Relaxed structures: Fm-3m Au(100) on R-3m CuFeO2(01-12)

4 cells of Au(100) on 1 of CuFeO2(01-12), with [011] along [2-1-10]; the film is strained by +3.2% and +3.2% in the plane and −6.0% along its normal. The learned potential PET-MAD placed the film on the substrate, for up to three pairs of terminations. DFT then relaxed up to 6 Å on each side of the interface, with the rest of the substrate held and the rest of the film rigid, and the same atoms of each slab alone.

The interface (Au24Cu18Fe18O36), relaxed in r2SCAN+rVV10:
96
Lattice="3.0016 0 0 0 11.9999 0 0 0 46.08" pbc="T T F"
O 1.499 4.728 6.834
O 1.498 10.728 6.833
Cu 1.502 2.951 7.394
Fe 3 5.736 7.402
Cu 1.501 8.951 7.394
Fe 3 11.736 7.402
O 1.503 1.114 7.764
O 1.502 7.114 7.764
O 0 5.502 9.312
O 0 11.503 9.313
Fe 1.5 0.735 9.736
Fe 1.5 6.735 9.736
Cu 0.003 3.718 9.806
Cu 0.003 9.719 9.805
O 0.001 1.932 10.27
O 0.001 7.932 10.27
O 1.501 0.239 11.661
O 1.501 6.239 11.661
Fe 0 1.495 12.187
Cu 1.501 4.495 12.187
Fe 0 7.495 12.187
Cu 1.501 10.495 12.187
O 1.501 2.751 12.713
O 1.501 8.751 12.713
O 0 0.99 14.149
O 0 6.99 14.149
Fe 1.501 2.246 14.676
Cu 0 5.246 14.676
Fe 1.501 8.246 14.676
Cu 0 11.246 14.676
O 0 3.502 15.202
O 0 9.502 15.202
O 1.501 1.741 16.638
O 1.501 7.741 16.638
Fe 0 2.997 17.164
Cu 1.501 5.997 17.164
Fe 0 8.997 17.164
Cu 1.501 11.996 17.164
O 1.501 4.252 17.691
O 1.501 10.252 17.691
O 0 2.492 19.127
O 0 8.492 19.127
Cu 0 0.748 19.653
Fe 1.501 3.748 19.653
Cu 0 6.747 19.653
Fe 1.501 9.747 19.653
O 0 5.003 20.179
O 0 11.003 20.179
O 1.501 3.243 21.615
O 1.501 9.243 21.615
Cu 1.501 1.498 22.142
Fe 0 4.498 22.142
Cu 1.501 7.498 22.142
Fe 0 10.498 22.142
O 1.501 5.749 22.643
O 1.501 11.749 22.642
O 3.001 4.002 24.104
O 0 10.002 24.104
Cu 0 2.236 24.472
Cu 0 8.236 24.473
Fe 1.5 5.243 24.619
Fe 1.5 11.243 24.619
O 3.001 0.519 25.022
O 3.001 6.519 25.023
O 1.5 4.916 26.625
O 1.5 10.916 26.624
Fe 0 0.258 27.004
Fe 3.001 6.258 27.005
Cu 1.5 3.192 27.196
Cu 1.5 9.192 27.196
O 1.5 1.406 27.378
O 1.5 7.405 27.38
Au 2.997 3.342 29.455
Au 2.997 9.344 29.455
Au 2.994 0.195 29.675
Au 2.994 6.192 29.676
Au 1.494 1.818 31.434
Au 1.493 7.818 31.432
Au 1.493 4.71 31.527
Au 1.493 10.711 31.526
Au 2.993 0.281 33.408
Au 2.993 6.281 33.407
Au 2.993 3.246 33.451
Au 2.993 9.245 33.451
Au 1.492 1.762 35.381
Au 1.492 4.762 35.381
Au 1.492 7.762 35.381
Au 1.492 10.762 35.381
Au 2.993 0.258 37.339
Au 2.993 3.258 37.339
Au 2.993 6.258 37.339
Au 2.993 9.258 37.339
Au 1.495 1.76 39.253
Au 1.495 4.76 39.253
Au 1.495 7.76 39.253
Au 1.495 10.76 39.253

The strained slab of Fm-3m Au(100) alone (Au24), relaxed in r2SCAN+rVV10:
24
Lattice="3.0016 0 0 0 11.9999 0 0 0 23.04" pbc="T T F"
Au 2.996 0.261 6.701
Au 2.995 3.259 6.702
Au 2.995 6.266 6.701
Au 2.995 9.26 6.7
Au 1.494 1.76 8.594
Au 1.493 4.762 8.59
Au 1.493 7.762 8.595
Au 1.494 10.761 8.592
Au 2.993 0.262 10.542
Au 2.993 3.263 10.541
Au 2.993 6.261 10.542
Au 2.993 9.263 10.542
Au 1.491 1.762 12.496
Au 1.491 4.762 12.496
Au 1.491 7.761 12.496
Au 1.491 10.762 12.496
Au 2.993 0.258 14.454
Au 2.993 3.258 14.454
Au 2.993 6.258 14.454
Au 2.993 9.258 14.454
Au 1.494 1.76 16.368
Au 1.494 4.76 16.368
Au 1.494 7.76 16.368
Au 1.494 10.759 16.368
